Relaxed structures from a DFT study of N2H4 adsorbed on hydroxylated bixbyite Y2O3(111), with 3.1 bridging OH per nm²

They can include metastable forms and reference structures, such as a clean host or a free molecule. Learned potentials proposed many of the starting structures, and made any amorphous part.

A slab (H16N2O78Y48), relaxed in r2SCAN+rVV10 with the first 49 atoms held:
144
Lattice="14.9658 0 0 -7.4829 12.9608 0 0 0 28" pbc="T T F"
H -1.825 3.313 5.002
H 5.525 9.718 5.001
H -3.696 12.884 5
H 0.259 6.599 5.153
H -1.896 9.438 5.152
H 1.629 9.884 5.155
O -1.912 3.443 5.949
O 5.454 9.578 5.948
O -3.539 12.895 5.947
O 0.044 6.606 6.089
O -1.782 9.615 6.089
O 1.737 9.692 6.09
O 3.625 6.319 6.573
O -3.821 6.657 6.573
O 0.195 12.936 6.573
O 10.947 0.073 6.771
O 9.253 3.142 6.771
O 2.075 3.438 6.77
O 5.58 3.372 6.772
O 7.615 6.438 6.772
O 9.425 9.44 6.77
Y -1.958 5.545 7.085
Y 3.656 8.487 7.086
Y -1.699 11.879 7.085
Y 3.739 2.058 7.239
Y 7.326 2.067 7.162
Y 11.31 2.204 7.24
Y 9.509 5.306 7.162
Y 5.612 5.577 7.162
Y 7.397 8.688 7.24
Y 1.765 5.472 7.426
Y -0.001 8.637 7.362
Y -3.624 8.691 7.426
Y 1.857 11.748 7.427
Y 0.221 2.395 7.503
Y -5.519 11.567 7.505
Y 5.295 11.95 7.504
O 1.839 0.818 7.775
O 13.335 1.179 7.775
O 7.274 10.954 7.776
O 5.481 0.798 8.087
O 11.531 4.343 8.086
O -0.264 4.528 8.118
O 5.435 7.81 8.087
O 3.69 10.464 8.118
O -3.429 10.92 8.118
O -1.657 7.545 8.301
O 1.773 7.75 8.301
O -0.12 10.617 8.302
O 7.566 2.336 9.298
O 5.702 5.247 9.306
O 9.176 5.408 9.306
O 11.032 1.937 9.47
O 3.635 2.441 9.475
O 7.775 8.586 9.48
O 2.042 5.144 9.637
O 2.004 12.158 9.641
O 0.225 2.139 9.734
O -4.03 8.617 9.651
O -5.73 11.677 9.742
O 5.497 12.078 9.742
Y 2.101 0.938 10.113
Y 13.088 1.34 10.112
Y 7.25 10.665 10.117
Y 5.613 1.351 10.181
Y 10.999 4.205 10.187
Y 5.833 7.426 10.191
Y 0.001 4.309 10.319
Y -3.723 10.79 10.344
Y 3.722 10.8 10.344
Y 7.483 4.329 10.357
Y 9.134 1.236 10.459
Y 3.974 4.437 10.478
Y 1.873 7.271 10.515
Y 9.347 7.304 10.483
Y -2.099 7.703 10.544
Y 0.243 10.958 10.534
O -0.239 6.472 10.899
O 1.964 9.49 10.887
O -1.718 9.917 10.923
O 4.027 0.023 11.016
O 12.928 3.468 11.014
O 5.478 9.466 11.024
O 7.191 0.098 11.155
O 11.322 6.201 11.19
O 3.944 6.69 11.18
O 5.784 3.236 11.388
O 9.278 3.413 11.382
O 7.385 6.34 11.393
O 13.169 0.864 12.356
O 1.639 1.096 12.352
O 7.616 10.979 12.355
O 9.552 0.863 12.544
O 0.268 4.106 12.529
O 3.431 4.268 12.576
O 9.472 7.846 12.577
O -4.008 10.646 12.571
O 3.709 11.113 12.593
O 1.641 7.395 12.822
O 0.277 10.754 12.826
O -1.831 7.814 12.871
Y -0.221 6.217 13.123
Y 2.142 9.541 13.141
Y -1.764 3.15 13.219
Y 5.606 9.851 13.231
Y -1.872 10.05 13.189
Y -3.863 12.893 13.221
Y 7.473 12.952 13.288
Y 7.569 0.028 13.39
Y 3.659 6.398 13.415
Y -3.744 6.591 13.428
Y 9.367 3.079 13.532
Y 5.443 3.333 13.537
Y 7.641 6.581 13.542
Y 11.293 0.163 13.576
Y 1.95 3.066 13.569
Y 9.183 9.721 13.578
O 7.358 2.246 13.915
O -2.07 5.194 13.884
O 9.393 5.28 13.927
O 5.708 5.493 13.924
O 4.014 8.53 13.872
O -1.923 12.193 13.876
O 3.808 1.964 14.105
O 11.352 2.323 14.112
O 7.276 8.677 14.103
O -0.052 2.026 14.566
O 5.731 11.904 14.569
O -5.705 11.982 14.569
O 1.893 5.191 14.711
O -4.003 8.631 14.779
O 1.904 12.365 14.914
H 0.983 10.697 15.33
N -0.59 9.432 15.426
N 0.833 9.682 15.438
H -0.288 2.035 15.497
H -0.733 8.428 15.47
H 5.847 11.702 15.501
H -5.586 12.188 15.5
H 1.826 5.294 15.664
H -3.937 8.607 15.737
H 1.883 12.703 15.814
H 1.238 9.412 16.332
H -1.035 9.83 16.251

A slab (H16N2O78Y48), relaxed in r2SCAN+rVV10 with the first 49 atoms held:
144
Lattice="14.9658 0 0 -7.4829 12.9608 0 0 0 28" pbc="T T F"
H -1.825 3.313 5.002
H 5.525 9.718 5.001
H -3.696 12.884 5
H 0.259 6.599 5.153
H -1.896 9.438 5.152
H 1.629 9.884 5.155
O -1.912 3.443 5.949
O 5.454 9.578 5.948
O -3.539 12.895 5.947
O 0.044 6.606 6.089
O -1.782 9.615 6.089
O 1.737 9.692 6.09
O 3.625 6.319 6.573
O -3.821 6.657 6.573
O 0.195 12.936 6.573
O 10.947 0.073 6.771
O 9.253 3.142 6.771
O 2.075 3.438 6.77
O 5.58 3.372 6.772
O 7.615 6.438 6.772
O 9.425 9.44 6.77
Y -1.958 5.545 7.085
Y 3.656 8.487 7.086
Y -1.699 11.879 7.085
Y 3.739 2.058 7.239
Y 7.326 2.067 7.162
Y 11.31 2.204 7.24
Y 9.509 5.306 7.162
Y 5.612 5.577 7.162
Y 7.397 8.688 7.24
Y 1.765 5.472 7.426
Y -0.001 8.637 7.362
Y -3.624 8.691 7.426
Y 1.857 11.748 7.427
Y 0.221 2.395 7.503
Y -5.519 11.567 7.505
Y 5.295 11.95 7.504
O 1.839 0.818 7.775
O 13.335 1.179 7.775
O 7.274 10.954 7.776
O 5.481 0.798 8.087
O 11.531 4.343 8.086
O -0.264 4.528 8.118
O 5.435 7.81 8.087
O 3.69 10.464 8.118
O -3.429 10.92 8.118
O -1.657 7.545 8.301
O 1.773 7.75 8.301
O -0.12 10.617 8.302
O 7.567 2.328 9.301
O 5.708 5.246 9.306
O 9.179 5.408 9.307
O 11.03 1.935 9.472
O 3.64 2.439 9.474
O 7.777 8.588 9.482
O 2.047 5.142 9.635
O -4.029 8.615 9.649
O 1.997 12.153 9.643
O 0.227 2.142 9.733
O -5.735 11.681 9.738
O 5.494 12.079 9.741
Y 2.101 0.944 10.113
Y 13.09 1.343 10.112
Y 7.248 10.667 10.114
Y 5.62 1.342 10.186
Y 10.998 4.2 10.188
Y 5.836 7.425 10.191
Y 0.004 4.313 10.322
Y -3.735 10.796 10.328
Y 3.719 10.803 10.343
Y 7.485 4.326 10.358
Y 9.132 1.228 10.465
Y 3.979 4.433 10.476
Y 1.879 7.267 10.512
Y 9.349 7.304 10.487
Y -2.094 7.694 10.54
Y 0.241 10.948 10.542
O -0.232 6.476 10.904
O 1.956 9.493 10.867
O -1.733 9.923 10.926
O 4.025 0.024 11.01
O 12.933 3.471 11.007
O 5.476 9.468 11.022
O 7.191 0.075 11.179
O 11.326 6.202 11.191
O 3.952 6.685 11.177
O 5.79 3.23 11.386
O 9.277 3.407 11.383
O 7.39 6.34 11.393
O 13.18 0.869 12.352
O 1.642 1.102 12.352
O 7.616 10.981 12.353
O 9.551 0.846 12.541
O 0.276 4.113 12.53
O -4.032 10.658 12.54
O 3.441 4.26 12.573
O 9.479 7.847 12.585
O 3.706 11.11 12.604
O 1.664 7.389 12.811
O -1.816 7.821 12.866
O 0.256 10.693 12.894
Y -0.206 6.226 13.145
Y 2.155 9.526 13.131
Y -1.756 3.158 13.212
Y 5.62 9.86 13.224
Y -1.944 10.039 13.151
Y -3.866 12.903 13.217
Y 7.478 12.959 13.289
Y 3.667 6.38 13.413
Y -3.733 6.591 13.427
Y 0.097 12.959 13.429
Y 9.364 3.071 13.533
Y 5.452 3.321 13.538
Y 7.645 6.579 13.543
Y 11.299 0.177 13.585
Y 1.953 3.074 13.579
Y 9.181 9.729 13.575
O 7.357 2.221 13.916
O -2.066 5.199 13.867
O 9.399 5.279 13.923
O 5.721 5.481 13.92
O 4.052 8.514 13.883
O -1.936 12.168 13.869
O 3.812 1.962 14.103
O 11.356 2.339 14.091
O 7.283 8.681 14.103
O -0.049 2.028 14.565
O 5.738 11.904 14.566
O -5.699 11.984 14.564
O 1.902 5.194 14.694
O -3.92 8.712 14.713
O 1.967 12.534 14.987
H -0.278 2.049 15.498
H 5.855 11.716 15.501
H -5.572 12.182 15.495
H 1.834 5.385 15.634
N 1.684 9.697 15.616
H 1.82 10.719 15.64
H -3.776 8.716 15.663
H 9.367 0.015 15.837
H 3.424 8.77 15.776
H 0.763 9.506 15.992
N 2.644 8.967 16.411
H 2.981 9.554 17.168

A slab (H16N2O78Y48), relaxed in r2SCAN+rVV10 with the first 49 atoms held:
144
Lattice="14.9658 0 0 -7.4829 12.9608 0 0 0 28" pbc="T T F"
H -1.825 3.313 5.002
H 5.525 9.718 5.001
H -3.696 12.884 5
H 0.259 6.599 5.153
H -1.896 9.438 5.152
H 1.629 9.884 5.155
O -1.912 3.443 5.949
O 5.454 9.578 5.948
O -3.539 12.895 5.947
O 0.044 6.606 6.089
O -1.782 9.615 6.089
O 1.737 9.692 6.09
O 3.625 6.319 6.573
O -3.821 6.657 6.573
O 0.195 12.936 6.573
O 10.947 0.073 6.771
O 9.253 3.142 6.771
O 2.075 3.438 6.77
O 5.58 3.372 6.772
O 7.615 6.438 6.772
O 9.425 9.44 6.77
Y -1.958 5.545 7.085
Y 3.656 8.487 7.086
Y -1.699 11.879 7.085
Y 3.739 2.058 7.239
Y 7.326 2.067 7.162
Y 11.31 2.204 7.24
Y 9.509 5.306 7.162
Y 5.612 5.577 7.162
Y 7.397 8.688 7.24
Y 1.765 5.472 7.426
Y -0.001 8.637 7.362
Y -3.624 8.691 7.426
Y 1.857 11.748 7.427
Y 0.221 2.395 7.503
Y -5.519 11.567 7.505
Y 5.295 11.95 7.504
O 1.839 0.818 7.775
O 13.335 1.179 7.775
O 7.274 10.954 7.776
O 5.481 0.798 8.087
O 11.531 4.343 8.086
O -0.264 4.528 8.118
O 5.435 7.81 8.087
O 3.69 10.464 8.118
O -3.429 10.92 8.118
O -1.657 7.545 8.301
O 1.773 7.75 8.301
O -0.12 10.617 8.302
O 7.577 2.31 9.309
O 5.707 5.242 9.308
O 9.179 5.408 9.313
O 11.023 1.929 9.478
O 3.646 2.445 9.476
O 7.783 8.579 9.483
O 2.051 5.156 9.641
O -4.04 8.603 9.648
O 1.986 12.15 9.643
O 0.228 2.147 9.729
O -5.74 11.687 9.734
O 5.506 12.082 9.734
Y 2.105 0.948 10.105
Y 13.091 1.345 10.108
Y 7.256 10.661 10.114
Y 5.619 1.339 10.188
Y 10.992 4.192 10.188
Y 5.842 7.419 10.185
Y 0.009 4.318 10.321
Y -3.754 10.785 10.335
Y 3.728 10.806 10.318
Y 7.488 4.314 10.352
Y 9.133 1.212 10.496
Y 3.976 4.441 10.488
Y 1.881 7.293 10.533
Y 9.348 7.305 10.515
Y -2.098 7.685 10.534
Y 0.217 10.933 10.54
O -0.216 6.483 10.9
O 1.971 9.521 10.909
O -1.762 9.909 10.913
O 4.029 0.016 11.001
O 12.931 3.475 11.008
O 5.481 9.46 10.991
O 7.188 0.06 11.195
O 11.314 6.192 11.197
O 3.951 6.703 11.19
O 5.791 3.229 11.392
O 9.275 3.392 11.398
O 7.394 6.326 11.391
O 13.174 0.867 12.342
O 1.646 1.124 12.327
O 7.626 10.955 12.361
O 0.275 4.118 12.527
O 3.77 11.134 12.526
O 9.543 0.823 12.596
O 3.439 4.288 12.586
O 9.477 7.844 12.638
O -4.068 10.657 12.552
O -1.817 7.791 12.831
O 1.645 7.462 12.852
O 0.191 10.639 12.857
Y -0.197 6.236 13.14
Y 2.174 9.659 13.147
Y -1.758 3.153 13.215
Y 5.611 9.864 13.181
Y -1.99 10.004 13.157
Y -3.861 12.909 13.209
Y 7.484 12.956 13.256
Y 3.657 6.433 13.424
Y -3.72 6.574 13.422
Y 0.086 12.896 13.429
Y 9.362 3.042 13.549
Y 5.453 3.325 13.544
Y 7.646 6.547 13.532
Y 11.33 0.137 13.59
Y 1.953 3.079 13.566
Y 9.18 9.734 13.674
O 7.352 2.187 13.931
O -2.054 5.192 13.884
O 9.403 5.256 13.944
O 5.71 5.489 13.939
O 4.009 8.575 13.883
O -1.948 12.141 13.882
O 3.814 1.971 14.099
O 11.361 2.307 14.107
O 7.222 8.629 14.091
O -0.046 2.025 14.549
O 5.769 11.887 14.546
O -5.682 12.074 14.523
O 1.883 5.215 14.697
O -3.757 8.73 14.675
O 2.024 11.965 14.701
H 6.053 11.601 15.424
H -0.291 2.008 15.478
H -5.643 12.301 15.455
H 1.79 5.337 15.645
H -3.553 8.743 15.614
H 1.97 11.821 15.649
H 6.951 9.303 15.809
N 8.797 9.671 16.274
N 7.394 9.884 16.538
H 9.101 8.752 16.593
H -5.637 10.358 16.796
H 7.149 9.502 17.448
